Relaxed structures: GaAs0.9375P0.0625/AlP on AlP(001)

Each layer is strained to the substrate's lattice, and an alloy is one quasirandom cell.

Bulk GaAs0.9375P0.0625, strained in its (001) plane (GaAs0.9375P0.0625), relaxed in r2SCAN+rVV10:
{"group": "P-4m2", "cell": {"a": 7.726, "c": 11.578}, "sites": [["As", "1a", 0, 0, 0], ["As", "1b", 0.5, 0.5, 0], ["As", "1c", 0.5, 0.5, 0.5], ["As", "2g", 0, 0.5, 0], ["As", "2g", 0, 0.5, 0.5001], ["As", "8l", 0.2487, 0.2491, 0.7489], ["Ga", "4j", 0, 0.2442, 0.6216], ["Ga", "4j", 0, 0.25, 0.1251], ["Ga", "4k", 0.2491, 0.5, 0.874], ["Ga", "4k", 0.2498, 0.5, 0.3749], ["P", "1d", 0, 0, 0.5]]}

A superlattice of the two layers (24 Al, 23 As, 24 Ga and 25 P atoms), relaxed in r2SCAN:
96
Lattice="7.7259 0 0 0 7.7259 0 0 0 33.7545" pbc="T T T"
Ga 0 0.002 0.71
Ga 0 3.861 0.71
Ga 3.863 3.865 0.71
Ga 3.863 7.724 0.71
As 1.93 0.002 2.165
As 5.796 0.002 2.165
As 1.93 3.861 2.165
As 5.796 3.861 2.165
Ga 1.927 1.931 3.62
Ga 5.799 1.931 3.62
Ga 1.93 5.794 3.612
Ga 5.796 5.794 3.612
As 0 1.931 5.087
As 3.863 1.931 5.067
As 0 5.794 5.066
As 3.863 5.794 5.062
Ga 0 3.875 6.532
Ga 3.863 3.864 6.515
Ga 0 7.714 6.532
Ga 3.863 7.724 6.515
As 1.94 3.874 7.977
As 5.786 3.874 7.977
As 1.94 7.715 7.977
As 5.786 7.715 7.977
Ga 1.933 1.931 9.41
Ga 5.793 1.931 9.41
Ga 1.975 5.794 9.452
Ga 5.75 5.794 9.452
As 0 1.931 10.86
As 3.863 1.931 10.859
As 0 5.794 10.86
P 3.863 5.794 10.859
Ga 0 3.865 12.31
Ga 3.863 3.907 12.266
Ga 0 7.724 12.31
Ga 3.863 7.681 12.266
As 1.943 3.872 13.741
As 5.783 3.872 13.741
As 1.943 7.717 13.741
As 5.783 7.717 13.741
Ga 1.945 1.931 15.185
Ga 5.781 1.931 15.185
Ga 1.932 5.794 15.203
Ga 5.794 5.794 15.203
As 0 1.931 16.631
As 3.863 1.931 16.655
As 0 5.794 16.655
As 3.863 5.794 16.658
Al 0 0.006 18.102
Al 3.863 0 18.111
Al 0 3.857 18.102
Al 3.863 3.862 18.111
P 1.929 0.002 19.471
P 5.797 0.002 19.471
P 1.929 3.861 19.471
P 5.797 3.861 19.471
Al 1.931 1.931 20.839
Al 5.795 1.931 20.839
Al 1.93 5.794 20.835
Al 5.796 5.794 20.835
P 0 1.931 22.202
P 3.863 1.931 22.201
P 0 5.794 22.201
P 3.863 5.794 22.197
Al 0 0 23.565
Al 3.863 -0.001 23.564
Al 0 3.863 23.565
Al 3.863 3.864 23.564
P 1.932 0 24.928
P 5.794 0 24.928
P 1.932 3.863 24.928
P 5.794 3.863 24.928
Al 1.932 1.931 26.292
Al 5.794 1.931 26.292
Al 1.932 5.794 26.293
Al 5.794 5.794 26.293
P 0 1.931 27.655
P 3.863 1.931 27.656
P 0 5.794 27.656
P 3.863 5.794 27.656
Al 0 0 29.02
Al 3.863 0 29.02
Al 0 3.863 29.02
Al 3.863 3.863 29.02
P 1.931 0 30.384
P 5.794 0 30.384
P 1.931 3.863 30.384
P 5.794 3.863 30.384
Al 1.932 1.931 31.748
Al 5.794 1.931 31.748
Al 1.929 5.794 31.746
Al 5.797 5.794 31.746
P 0 1.931 33.103
P 3.863 1.931 33.105
P 0 5.794 33.106
P 3.863 5.794 33.104
